Relaxed surfaces of SiSr19O20 (P21)

Miller indices refer to the conventional cell with roughly a = 10.3 Å, b = 10.3 Å, c = 13.2 Å, beta = 78.3°. A slab's termination, or an adsorbate's site, needn't be the most stable one. Unless it was free, the lattice is the bulk crystal's, which may come from another functional.

A (001) slab (40 O, 2 Si and 38 Sr atoms), relaxed in r2SCAN with the first 16 atoms held:
80
Lattice="10.3032 0 0 0 10.32 0 0 0 26.5526" pbc="T T F"
Sr 10.262 4.982 13.131
Sr 2.585 2.356 13.231
O 10.295 2.354 13.225
O 2.579 4.949 13.226
Sr 5.137 5.03 13.206
O 7.662 4.983 13.197
Sr 2.636 7.524 13.182
O 10.19 7.574 13.201
O 2.59 10.086 13.226
O 7.712 10.11 13.216
O 5.149 2.268 13.262
Sr 7.707 2.39 13.258
Sr 7.596 7.531 13.324
Sr 5.158 9.979 13.293
Sr 10.286 10.107 13.289
O 5.123 7.527 13.614
Sr 7.794 7.578 7.939
Sr 5.181 10.193 7.955
Sr 7.754 2.415 8.089
Sr 0.007 4.971 8.127
O 10.264 7.57 8.144
Sr 0.031 10.155 8.075
O 7.757 10.159 8.099
O 5.169 2.341 8.167
O 0.016 2.398 8.162
Sr 2.581 2.392 8.153
Sr 5.15 4.915 8.234
O 2.611 4.997 8.2
O 7.712 5.014 8.152
Sr 2.533 7.548 8.246
O 2.626 10.121 8.173
O 5.267 7.665 8.579
Si 5.551 7.939 10.274
O 7.294 7.712 10.412
O 5.319 9.68 10.429
O 2.579 2.305 10.639
O 7.724 2.377 10.615
O 5.141 4.584 10.62
Sr 7.597 4.955 10.646
O 10.216 4.968 10.577
O 2.203 7.538 10.633
O 10.297 10.129 10.589
Sr 7.816 10.206 10.632
Sr 5.137 2.268 10.695
Sr 0.025 2.404 10.668
Sr 2.666 5.047 10.687
Sr 10.181 7.545 10.672
Sr 2.546 10.011 10.667
O 10.276 4.943 15.558
Sr 5.162 2.364 15.801
Sr 0.004 2.467 15.771
Sr 2.475 4.943 15.768
Sr 10.275 7.462 15.836
Sr 2.567 10.047 15.812
O 10.294 10.206 15.834
O 2.579 2.329 15.855
O 7.751 2.392 15.873
O 5.03 4.902 15.879
Sr 7.748 4.958 15.851
O 2.507 7.481 15.934
O 7.724 7.516 15.905
O 5.15 10.096 15.896
Sr 7.725 10.103 15.88
Sr 5.116 7.477 15.988
O 7.349 4.952 18.242
O 10.263 7.89 18.249
Sr 2.758 2.158 18.32
O 5.151 2.357 18.344
O 2.549 10.088 18.321
O 7.728 10.25 18.343
Sr 10.233 10.176 18.339
Sr 7.632 2.525 18.407
O 0.223 2.785 18.398
O 2.132 4.685 18.401
Sr 5.06 4.976 18.388
Sr 2.377 7.599 18.448
Sr 5.233 10.008 18.425
Sr 7.908 7.322 18.466
O 4.987 7.499 18.47
Si 0.57 4.345 18.85

A (100) slab (80 O, 4 Si and 76 Sr atoms), relaxed in r2SCAN:
160
Lattice="10.3032 0 0 0 13.21 0 0 0 35.556" pbc="T T F"
Sr 8.666 11.585 6.726
O 0.158 12.459 7.94
O 7.2 10.533 8.053
Sr 4.878 10.383 8.192
O 2.165 10.556 8.464
Si 0.567 10.979 8.552
Sr 7.869 8.138 8.668
Sr 2.347 8.007 8.767
O 4.949 8.121 8.788
O 10.251 7.778 8.955
Sr 5.124 5.655 9.241
Sr 10.257 5.476 9.274
O 7.656 5.607 9.308
O 2.559 5.571 9.362
Sr 7.705 3.106 9.743
O 0 3.071 9.847
Sr 2.588 3.112 9.776
O 5.142 3.138 9.864
Sr 0.046 0.657 9.988
Sr 5.153 0.663 10.235
O 0.173 11.101 10.216
O 7.721 0.606 10.256
O 2.638 0.645 10.38
Sr 7.65 11.281 10.417
O 5.116 11.253 10.508
Sr 2.675 11.329 10.781
O 7.721 8.719 11.122
Sr 5.131 8.641 11.227
Sr 10.294 8.615 11.186
O 2.558 8.671 11.238
Sr 7.721 6.161 11.731
Sr 2.558 6.135 11.795
O 5.146 6.124 11.769
O 10.283 6.072 11.788
Sr 5.155 3.622 12.226
O 7.704 3.591 12.219
Sr 0.016 3.569 12.277
O 2.612 3.613 12.309
O 0.022 1.03 12.693
Sr 7.789 1.008 12.687
O 5.179 1.075 12.699
Sr 2.559 1.087 12.765
O 7.703 11.701 13.083
Sr 10.273 11.697 13.064
O 2.588 11.727 13.226
Sr 5.179 11.736 13.226
O 5.139 9.228 13.702
Sr 7.724 9.245 13.691
O 10.284 9.162 13.697
Sr 2.548 9.204 13.766
O 2.586 6.637 14.314
O 7.698 6.636 14.27
Sr 10.274 6.691 14.284
Sr 5.151 6.718 14.379
Sr 7.79 4.068 14.69
O 10.277 4.05 14.834
Sr 2.533 4.153 14.889
Sr 5.195 1.499 15.19
Sr 0.031 1.452 15.255
O 7.801 1.543 15.256
O 2.605 1.621 15.321
O 5.308 4.063 15.265
O 10.284 12.17 15.301
Sr 2.416 12.269 15.728
O 5.051 12.334 15.715
Sr 7.843 12.258 15.819
O 7.716 9.767 16.237
O 2.502 9.797 16.288
Sr 10.275 9.799 16.311
Sr 5.1 9.857 16.262
O 5.112 7.55 16.693
Sr 2.628 7.131 16.809
O 10.176 7.127 16.764
Sr 7.585 7.276 16.755
Si 5.547 4.172 17.029
O 7.308 4.384 17.165
O 2.126 4.668 17.306
Sr 10.144 4.725 17.294
O 5.342 2.47 17.536
Sr 7.818 1.914 17.788
Sr 2.666 2.343 17.768
O 0.19 1.787 18.02
Sr 4.993 12.742 18.262
O 7.277 12.799 18.25
O 2.156 13.083 18.391
Si 0.396 0.086 18.527
Sr 7.779 10.336 18.747
Sr 2.434 10.191 18.801
O 5.025 10.34 18.792
O 10.263 9.917 18.863
Sr 5.124 7.668 19.245
Sr 10.252 7.61 19.294
O 2.564 7.7 19.319
O 7.654 7.67 19.268
Sr 2.692 5.209 19.737
O 10.202 5.133 19.841
Sr 7.568 5.198 19.828
O 7.756 2.636 20.235
O 0.157 0.194 20.291
O 2.65 2.714 20.3
Sr 5.182 2.805 20.301
O 5.132 5.298 20.255
Sr 0.043 2.758 20.366
Sr 7.684 0.104 20.667
O 5.125 0.207 20.722
Sr 2.639 0.189 20.866
Sr -0.001 10.749 21.177
O 7.738 10.83 21.242
O 2.546 10.831 21.286
Sr 5.122 10.776 21.272
Sr 7.7 8.263 21.79
Sr 2.572 8.222 21.865
O 10.29 8.239 21.854
O 5.132 8.305 21.859
Sr 0.027 5.731 22.33
O 7.74 5.74 22.33
O 2.551 5.766 22.473
Sr 5.122 5.77 22.492
Sr 7.711 3.17 22.791
O 0.028 3.182 22.857
Sr 2.637 3.249 22.869
O 5.174 3.227 22.863
O 7.763 0.644 23.247
Sr 0.003 0.635 23.33
O 2.552 0.666 23.337
Sr 5.168 0.688 23.279
Sr 2.57 11.306 23.825
Sr 7.71 11.332 23.761
O 10.297 11.343 23.787
O 5.131 11.395 23.768
O 7.709 8.796 24.318
Sr 10.283 8.826 24.329
O 2.569 8.748 24.434
Sr 5.142 8.852 24.37
Sr 7.827 6.138 24.775
O 10.267 6.214 25.048
Sr 2.498 6.186 25.139
O 7.79 3.612 25.176
Sr 0.001 3.594 25.321
O 2.57 3.651 25.3
O 5.325 6.366 25.34
Sr 5.198 3.6 25.568
O 10.294 1.119 25.692
O 5.152 1.186 25.709
Sr 7.74 1.145 25.78
Sr 2.554 1.151 25.813
O 2.504 11.86 26.248
O 7.711 11.897 26.194
Sr 10.275 11.813 26.315
Sr 5.105 11.991 26.282
O 5.1 9.689 26.601
O 10.1 9.346 26.768
Sr 7.498 9.46 26.789
Sr 2.717 9.329 26.888
Si 5.719 6.488 27.004
O 7.317 6.911 27.092
Sr 10.03 7.084 27.364
O 2.049 6.934 27.503
O 5.31 5.008 27.616
Sr 3.515 5.882 28.83

A (001) slab (40 O, 2 Si and 38 Sr atoms), relaxed in r2SCAN with the first 16 atoms held:
80
Lattice="10.3032 0 0 0 10.32 0 0 0 25.9365" pbc="T T F"
Si 5.558 7.893 12.515
O 7.324 7.713 12.688
O 5.325 9.636 12.761
Sr 0.02 2.399 12.95
O 7.732 2.375 12.925
O 5.147 4.529 12.949
Sr 7.581 4.955 12.933
O 10.194 4.995 12.885
O 2.132 7.544 12.946
Sr 2.521 10.02 12.948
O 10.287 10.107 12.868
Sr 7.81 10.204 12.9
O 2.571 2.296 12.951
Sr 5.143 2.255 12.975
Sr 2.71 5.053 12.976
Sr 10.152 7.549 13.019
Sr 4.98 7.671 7.624
Sr 8.085 9.91 7.64
Sr 5.223 2.39 7.756
Sr 10.287 2.633 7.815
O 7.744 2.68 7.816
Sr 7.665 5.214 7.777
O 4.942 10.15 7.772
Sr 2.388 10.236 7.765
O 0.02 0.375 7.919
O 2.601 2.483 7.888
Sr 2.707 4.929 7.906
O 5.138 5.103 7.923
O 7.214 7.639 7.902
O 0.246 5.5 8.041
Si 0.486 7.219 8.147
O 2.232 7.425 8.094
O 0.169 7.505 9.89
Sr 7.827 7.607 10.181
Sr 5.233 10.191 10.186
O 7.833 10.151 10.212
O 5.212 2.373 10.281
Sr 7.774 2.428 10.274
O 7.775 5.06 10.313
O 2.623 10.124 10.335
Sr 0.06 10.209 10.271
Sr 2.63 2.394 10.395
O 0.044 2.494 10.352
O 2.678 4.994 10.413
Sr 0.052 4.979 10.471
Sr 5.218 4.968 10.464
Sr 2.678 7.575 10.569
O 5.327 7.714 10.772
O 5.143 2.273 15.525
Sr 2.588 2.369 15.5
Sr 7.692 2.384 15.511
O 10.285 2.373 15.509
O 2.565 4.962 15.518
Sr 5.133 5.047 15.476
O 7.691 4.99 15.495
Sr 10.278 4.971 15.481
Sr 2.658 7.53 15.47
O 10.181 7.546 15.487
O 2.58 10.092 15.498
O 7.71 10.106 15.484
Sr 10.288 10.11 15.523
Sr 7.564 7.546 15.57
Sr 5.144 9.984 15.563
O 5.121 7.53 15.961
O 2.544 2.362 17.983
Sr 5.125 2.363 18.042
O 7.719 2.371 17.983
Sr 10.291 2.384 18.039
O 5.131 4.904 18.015
O 10.272 4.947 17.96
Sr 2.559 4.956 18.036
O 2.501 7.531 18.01
O 7.72 7.538 18.027
Sr 10.273 7.523 18.027
O 5.137 10.122 18.033
O 10.279 10.119 17.974
Sr 7.693 4.951 18.05
Sr 2.555 10.099 18.054
Sr 7.708 10.119 18.071
Sr 5.108 7.513 18.263

A (010) slab (40 O, 2 Si and 38 Sr atoms), relaxed in r2SCAN with the first 40 atoms held:
80
Lattice="10.32 0 0 -2.7246 12.926 0 0 0 23.4128" pbc="T T F"
O -0.051 2.587 9.983
O 7.477 10.597 10.024
Sr 7.659 7.684 10.295
Sr -0.085 10.353 10.28
Sr 2.425 2.588 10.372
O 5.021 2.591 10.423
O 2.491 5.144 10.442
Sr 5.08 5.149 10.436
O 7.674 5.144 10.43
O -0.112 7.811 10.362
Sr 2.481 7.75 10.406
O 5.081 7.792 10.411
O 2.496 10.361 10.432
O 2.54 0.018 10.469
Sr 5.144 0.039 10.466
O 7.729 0.06 10.516
Sr -0.026 0.22 10.531
Sr -0.071 5.1 10.487
Sr 4.986 10.386 10.509
Sr 7.778 2.617 10.561
O 7.617 7.807 12.89
Sr 7.642 10.266 12.852
O -0.124 10.4 12.893
Sr 4.979 2.616 12.995
O 7.254 2.589 12.998
Sr 7.754 5.124 12.988
Sr 2.384 5.211 13.009
O 4.993 5.18 13
O -0.068 5.532 12.974
Sr 5.084 7.719 12.985
O 2.517 7.783 12.995
Sr -0.112 7.877 12.962
Sr 2.472 10.336 13.023
O 5.084 10.418 12.987
O 2.407 12.923 13.045
Sr 7.703 0.127 13.052
Sr -0.093 12.825 13.056
O 0.141 0.382 13.207
O 2.041 2.402 13.176
Si 0.298 2.156 13.409
Sr -0.002 2.724 7.698
Sr 5.268 7.711 7.85
Sr -0.279 7.897 7.783
Sr 7.663 0.14 7.948
O 2.514 2.48 7.907
O 7.676 2.528 7.947
Sr 5.049 2.585 7.91
Sr 7.695 5.028 7.868
O -0.001 5.167 7.899
Sr 2.519 5.28 7.874
O 2.703 7.777 7.944
Sr 2.603 10.302 7.88
Sr -0.136 12.748 7.856
O 5.072 5.14 7.964
O 7.668 7.352 7.969
O 0.346 10.343 7.958
O 2.459 12.92 7.991
O 5.516 10.566 8.118
O 7.437 12.532 8.134
Si 7.217 10.83 8.271
O 0.079 2.392 15.11
O 7.647 10.33 15.321
Sr 7.639 2.596 15.403
Sr -0.067 5.227 15.393
O 7.697 5.154 15.448
O 5.065 2.572 15.504
O 2.494 5.124 15.486
Sr 5.076 5.172 15.506
Sr 7.647 7.744 15.488
O -0.099 7.778 15.484
Sr 2.497 7.751 15.534
O 5.085 7.757 15.473
O 2.463 10.322 15.484
Sr 5.052 10.333 15.489
O 5.041 12.921 15.515
Sr -0.101 10.312 15.561
O -0.129 12.873 15.567
Sr 2.446 12.909 15.594
Sr 2.586 2.546 15.696
Sr 7.612 12.812 15.674

A (101) slab (80 O, 4 Si and 76 Sr atoms), relaxed in r2SCAN:
160
Lattice="10.3032 0 0 0 14.9924 0 0 0 35.3511" pbc="T T F"
O 1.758 7.748 7.854
Si 0.135 7.866 8.248
Sr 2.524 9.797 8.824
O 0.175 9.459 9.004
Sr 10.287 0.626 9.348
Sr 5.16 0.604 9.385
O 2.568 0.616 9.468
O 7.715 0.624 9.489
Sr 2.787 6.432 9.57
O 0.027 6.75 9.61
Sr 7.65 6.703 9.561
O 5.217 6.553 9.869
Sr 10.281 11.73 10.1
O 2.237 11.74 10.194
Sr 7.731 2.73 10.616
Sr 2.572 2.637 10.673
O 5.155 2.633 10.676
O 10.301 2.598 10.655
O 2.717 8.518 10.985
Sr 5.228 8.511 11.219
O 7.725 8.469 11.233
Sr 10.282 8.508 11.245
Sr 2.63 13.973 11.194
O 10.192 13.979 11.17
Sr 0.006 4.965 11.544
O 5.164 14.357 11.484
Sr 7.686 14.351 11.517
O 7.752 5.08 11.584
Sr 5.197 4.927 11.699
O 2.603 5.012 11.723
Sr 2.671 10.671 12.349
O 10.192 10.677 12.323
Sr 7.647 10.572 12.538
O 5.166 10.576 12.642
O 7.744 1.459 12.825
Sr 5.099 1.445 12.851
O 2.539 1.508 12.894
Sr 0.019 1.534 12.958
Sr 7.781 7.033 13.22
Sr 2.607 7.129 13.205
O 0.061 7.192 13.319
O 5.185 7.173 13.307
Sr 10.289 12.823 13.54
Sr 5.141 12.909 13.581
O 7.68 12.86 13.644
O 10.3 3.919 13.671
O 2.585 12.853 13.656
Sr 2.462 3.708 14.057
O 5.081 3.652 14.135
Sr 7.852 3.558 14.198
Sr 0.042 9.349 14.643
O 2.59 9.312 14.641
O 7.725 9.348 14.626
Sr 5.135 9.352 14.677
O 10.28 14.795 14.809
Sr 2.457 0.034 14.923
O 5.059 0.112 15.049
Sr 7.805 0.168 15.052
Sr 0.054 5.735 15.339
Sr 5.203 5.775 15.342
O 7.81 5.771 15.444
O 2.632 5.834 15.476
O 0.006 11.551 15.909
Sr 2.59 11.562 15.897
Sr 7.725 11.61 15.924
O 5.158 11.526 15.986
Sr 5.003 2.255 16.269
O 7.29 2.334 16.334
O 2.167 2.473 16.578
Sr 7.802 8.039 16.734
Si 0.405 2.532 16.825
O 10.288 7.993 16.811
Sr 2.537 7.986 16.883
Sr 0.024 13.835 17.086
O 5.316 7.645 17.154
O 2.572 13.825 17.23
Sr 5.142 13.766 17.193
O 7.753 13.837 17.234
O 0.197 4.124 17.597
Sr 7.828 4.366 17.563
Sr 2.676 4.705 17.788
O 5.349 4.947 17.754
O 2.602 10.227 18.117
O 7.724 10.239 18.121
O 0.164 1.426 18.197
Sr 10.293 10.299 18.158
Sr 5.176 10.229 18.265
O 5.136 1.079 18.54
Sr 7.689 1.086 18.468
Si 5.557 6.54 18.526
Sr 2.651 1.033 18.617
O 7.318 6.599 18.773
O 2.139 6.738 19.017
Sr 10.155 6.817 19.082
O 0.007 12.539 19.365
Sr 2.574 12.454 19.427
O 5.157 12.513 19.442
Sr 7.742 12.502 19.454
O 7.784 3.237 19.876
O 2.659 3.301 19.907
Sr 0.051 3.297 20.009
Sr 5.206 3.336 20.012
Sr 2.653 8.904 20.299
O 10.211 8.96 20.302
Sr 7.608 9.038 20.428
O 5.128 9.269 20.543
O 2.573 14.716 20.725
Sr 5.193 14.715 20.708
Sr 10.286 14.712 20.674
O 7.742 14.752 20.71
O 10.233 5.419 21.216
Sr 2.7 5.514 21.153
Sr 7.614 5.363 21.294
O 5.149 5.152 21.68
O 2.528 11.204 21.707
O 7.736 11.211 21.695
Sr 5.138 11.241 21.811
Sr 10.293 11.155 21.771
O 0.034 1.899 22.044
O 5.212 1.88 22.032
Sr 7.758 1.943 22.146
Sr 2.63 2.039 22.131
Sr 5.171 7.538 22.393
O 2.593 7.613 22.526
O 7.69 7.564 22.457
Sr 10.251 7.627 22.501
O 0.015 13.489 22.709
Sr 2.495 13.492 22.813
O 5.04 13.387 23.028
Sr 7.823 13.394 23.002
O 7.755 4.06 23.628
Sr 0.046 4.145 23.652
O 2.6 3.992 23.767
Sr 5.158 4.106 23.807
Sr 2.534 9.713 23.834
O 0.012 9.708 23.867
Sr 0.077 0.561 24.132
O 2.574 0.602 24.118
Sr 5.131 0.564 24.107
O 5.04 10.085 24.181
Sr 7.782 10.091 24.157
O 7.869 0.553 24.366
Sr 2.58 6.342 24.735
O 0.003 6.438 24.675
Sr 7.723 6.434 24.678
O 5.15 6.474 24.697
O 7.389 12.324 25.158
Sr 5.129 12.334 25.251
O 0.065 2.518 25.482
O 5.179 2.322 25.741
Sr 2.498 2.369 25.79
Sr 7.939 2.64 25.781
O 2.563 8.448 25.862
O 7.72 8.456 25.883
Sr 5.136 8.445 26.003
Sr 0.008 8.468 25.967
O 5.326 14.605 26.347
Sr 7.676 14.267 26.527
Si 5.287 1.206 27.103
O 6.909 1.324 27.497
